Relaxed structures: R-3 Pd20Te7(11-20) on P63/mmc Hf(10-10)

2 cells of Pd20Te7(11-20) on 9 of Hf(10-10), with [0001] along [1-21-1]; the film is strained by −2.5% and −4.5% in the plane and +5.3% along its normal. The learned potential PET-MAD placed the film on the substrate, for up to three pairs of terminations. DFT then relaxed up to 6 Å on each side of the interface, with the rest of the substrate held and the rest of the film rigid, and the same atoms of each slab alone.

The strained slab of R-3 Pd20Te7(11-20) alone (80 Pd and 28 Te atoms), relaxed in r2SCAN+rVV10:
108
Lattice="9.5482 5.022 0 -9.5482 10.0441 0 0 0 25.6" pbc="T T F"
Te 2.212 1.549 6.78
Te 2.214 9.081 6.783
Te 3.663 5.561 6.901
Te -5.888 8.074 6.901
Pd 4.47 3.086 7.294
Pd -5.078 5.599 7.294
Pd 0.894 6.866 7.439
Pd -8.655 9.377 7.432
Pd -0.399 2.044 7.614
Te -2.971 3.645 7.599
Pd 1.74 3.932 7.638
Pd -0.398 9.577 7.62
Te -2.972 11.18 7.603
Pd 1.739 11.464 7.638
Pd 6.041 5.909 7.915
Pd -3.51 8.416 7.918
Pd -0.729 4.729 8.431
Pd -0.728 12.264 8.432
Pd 4.226 8.19 8.616
Pd -5.326 10.696 8.609
Te 8.39 4.9 8.952
Te -1.162 7.408 8.951
Pd -3.22 5.817 9.32
Pd 2.572 5.995 9.303
Pd -6.983 8.507 9.303
Pd -3.219 13.357 9.319
Pd 1.599 1.41 9.406
Pd 1.601 8.946 9.408
Pd -2.114 2.374 9.786
Pd 3.621 3.355 9.83
Pd -2.117 9.907 9.787
Pd 3.62 10.895 9.83
Te 1.044 4.069 10.377
Pd 5.063 6.049 10.411
Pd -4.491 8.563 10.412
Te 1.042 11.601 10.377
Pd -1.492 4.712 11.133
Pd 0.462 6.745 11.12
Pd -1.494 12.245 11.133
Pd 0.461 14.277 11.123
Te 3.037 7.766 11.239
Te -6.513 10.277 11.238
Pd 5.424 8.827 11.295
Pd -4.126 11.34 11.293
Pd 0.022 1.891 11.621
Pd 7.428 5.039 11.582
Pd -2.121 7.55 11.578
Pd 0.021 9.423 11.621
Te 5.036 3.943 11.939
Te -4.512 6.455 11.939
Pd 2.67 2.667 12.302
Pd 2.669 10.2 12.301
Pd 2.698 5.439 12.366
Pd -6.849 7.95 12.367
Te -2.08 2.745 12.906
Te -2.08 10.278 12.906
Pd 0.21 4.206 13.187
Pd 5.314 6.397 13.156
Pd -4.234 8.908 13.156
Pd 0.21 11.739 13.187
Pd -2.89 5.214 13.555
Pd 1.673 7.972 13.603
Pd -7.876 10.483 13.603
Pd -2.89 12.747 13.555
Te -0.554 6.686 13.845
Te -0.554 14.22 13.845
Pd 4.246 8.972 14.281
Pd -5.302 11.483 14.281
Pd 4.321 4.209 14.59
Pd -5.227 6.72 14.59
Te 1.941 2.964 14.83
Te 1.941 10.497 14.83
Pd -0.417 1.753 15.016
Pd -0.417 9.286 15.016
Pd 1.642 5.574 15.159
Pd 1.642 13.107 15.159
Pd 6.981 4.936 15.307
Pd -2.567 7.447 15.307
Pd 6.558 7.8 15.429
Pd -2.99 10.31 15.429
Te 3.982 6.718 15.561
Te -5.566 9.229 15.561
Pd -1.158 4.912 15.697
Pd -1.158 12.445 15.697
Pd 2.273 8.571 16.463
Pd -7.275 11.082 16.463
Te -3.706 5.511 16.836
Te -3.706 13.044 16.836
Pd 0.103 7.148 16.876
Pd 0.103 14.681 16.876
Pd 0.594 3.329 17.159
Pd 3.356 3.508 17.215
Pd 0.594 10.862 17.159
Pd 3.356 11.041 17.215
Pd 5.371 5.63 17.489
Te 7.952 6.558 17.513
Pd -4.177 8.141 17.489
Te -1.596 9.069 17.513
Pd 4.751 8.321 17.609
Pd -4.798 10.832 17.609
Pd 2.598 6.095 17.747
Pd -6.95 8.606 17.747
Pd -2.003 3.956 18.15
Pd -2.003 11.489 18.15
Pd 7.512 4.139 18.476
Pd -2.036 6.65 18.476
Te 0.305 5.337 18.817
Te 0.305 12.87 18.817
